Relaxed surfaces of Zr5Ge4 (P41212)

Miller indices refer to the conventional cell with roughly a = 7.3 Å, c = 13.2 Å. A slab's termination, or an adsorbate's site, needn't be the most stable one. Unless it was free, the lattice is the bulk crystal's, which may come from another functional.

A (110) slab with F added as an adsorbate (FGe32Zr40), relaxed in r2SCAN with the first 36 atoms held:
73
Lattice="10.2652 0 0 0 13.1992 0 0 0 23.6818" pbc="T T F"
Ge 9.031 4.215 6.179
Ge 4.581 4.443 6.17
Ge 5.685 8.756 6.17
Ge 1.234 8.984 6.179
Zr 0 6.6 6.31
Zr 1.769 3.866 6.623
Zr 6.87 6.159 6.604
Zr 3.395 7.04 6.604
Zr 8.496 9.333 6.623
Ge 6.889 0.771 6.785
Ge 3.376 12.428 6.785
Zr 4.388 1.752 7.063
Zr 5.877 11.447 7.063
Zr 9.444 1.722 7.214
Zr 0.821 11.477 7.214
Ge 1.762 1.078 7.6
Ge 8.503 12.122 7.6
Zr 6.906 3.305 7.928
Zr 3.359 9.894 7.928
Ge 1.713 5.691 8.522
Ge 8.552 7.509 8.522
Zr 9.474 4.92 8.896
Zr 4.361 4.95 8.871
Zr 5.904 8.249 8.871
Zr 0.791 8.279 8.896
Ge 6.864 5.672 9.454
Ge 3.401 7.527 9.454
Zr 0 0 9.688
Zr 6.884 0.345 9.721
Ge 4.818 2.236 9.661
Ge 8.848 2.369 9.736
Ge 1.418 10.83 9.736
Ge 5.447 10.963 9.661
Zr 3.381 12.854 9.721
Zr 1.768 2.938 9.79
Zr 8.497 10.261 9.79
Zr 6.906 3.666 11.392
Ge 3.719 4.226 11.446
Ge 6.547 8.97 11.439
Zr 3.357 9.533 11.394
Ge 9.959 4.364 11.523
Zr 1.753 6.251 11.456
Zr 5.133 6.605 11.495
Zr 8.52 6.948 11.456
Ge 0.321 8.836 11.513
Ge 1.728 0.933 11.737
Ge 8.536 12.282 11.729
Zr 4.337 1.674 12.294
Zr 9.496 1.657 12.31
Zr 5.924 11.523 12.278
Zr 0.78 11.55 12.317
Ge 3.416 12.266 12.596
Ge 6.848 0.921 12.684
Zr 8.497 9.905 13.24
Zr 1.784 3.29 13.275
Ge 6.907 5.535 13.584
Ge 3.366 7.688 13.594
Zr 4.326 4.903 13.95
Zr 5.939 8.349 13.963
Zr 9.538 4.866 14.117
Zr 0.74 8.336 14.112
Ge 1.77 5.819 14.408
Ge 8.501 7.386 14.392
Zr 3.28 10.473 14.547
Zr 1.773 0.383 14.615
Zr 6.949 2.729 14.594
Zr 8.53 12.793 14.601
Zr 5.097 13.175 14.847
Ge 9.777 2.164 15.001
Ge 3.996 2.437 14.986
Ge 6.445 10.842 14.967
Ge 0.399 10.975 14.976
F 3.306 12.332 15.847

A (110) slab with F added as an adsorbate (FGe32Zr40), relaxed in r2SCAN with the first 36 atoms held:
73
Lattice="10.2652 0 0 0 13.1992 0 0 0 23.6818" pbc="T T F"
Ge 9.031 4.215 6.179
Ge 4.581 4.443 6.17
Ge 5.685 8.756 6.17
Ge 1.234 8.984 6.179
Zr 0 6.6 6.31
Zr 1.769 3.866 6.623
Zr 6.87 6.159 6.604
Zr 3.395 7.04 6.604
Zr 8.496 9.333 6.623
Ge 6.889 0.771 6.785
Ge 3.376 12.428 6.785
Zr 4.388 1.752 7.063
Zr 5.877 11.447 7.063
Zr 9.444 1.722 7.214
Zr 0.821 11.477 7.214
Ge 1.762 1.078 7.6
Ge 8.503 12.122 7.6
Zr 6.906 3.305 7.928
Zr 3.359 9.894 7.928
Ge 1.713 5.691 8.522
Ge 8.552 7.509 8.522
Zr 9.474 4.92 8.896
Zr 4.361 4.95 8.871
Zr 5.904 8.249 8.871
Zr 0.791 8.279 8.896
Ge 6.864 5.672 9.454
Ge 3.401 7.527 9.454
Zr 0 0 9.688
Zr 6.884 0.345 9.721
Ge 4.818 2.236 9.661
Ge 8.848 2.369 9.736
Ge 1.418 10.83 9.736
Ge 5.447 10.963 9.661
Zr 3.381 12.854 9.721
Zr 1.768 2.938 9.79
Zr 8.497 10.261 9.79
Zr 6.896 3.66 11.396
Ge 3.721 4.206 11.436
Zr 1.725 6.216 11.405
Zr 3.392 9.543 11.4
Ge 9.925 4.356 11.523
Zr 5.139 6.588 11.492
Zr 8.511 6.95 11.464
Ge 0.307 8.85 11.511
Ge 6.531 8.96 11.488
Ge 1.74 0.932 11.727
Ge 8.538 12.277 11.717
Zr 4.345 1.652 12.29
Zr 9.504 1.652 12.302
Zr 5.923 11.516 12.295
Zr 0.773 11.564 12.312
Ge 6.86 0.924 12.657
Ge 3.414 12.253 12.729
Zr 1.767 3.298 13.245
Zr 8.496 9.908 13.254
Ge 3.286 7.56 13.354
Ge 6.875 5.542 13.592
Zr 4.299 4.869 13.952
Zr 9.498 4.872 14.109
Zr 0.72 8.319 14.104
Zr 5.848 8.399 14.078
Ge 1.752 5.823 14.412
Ge 8.457 7.403 14.4
Zr 1.748 0.457 14.581
Zr 6.907 2.74 14.564
Zr 8.622 12.815 14.565
Zr 3.362 10.375 14.671
Zr 5.123 0.015 14.882
Ge 9.741 2.202 15.006
Ge 3.895 2.391 15.006
Ge 0.59 11.018 15.004
Ge 6.579 10.998 14.956
F 4.478 8.93 15.727
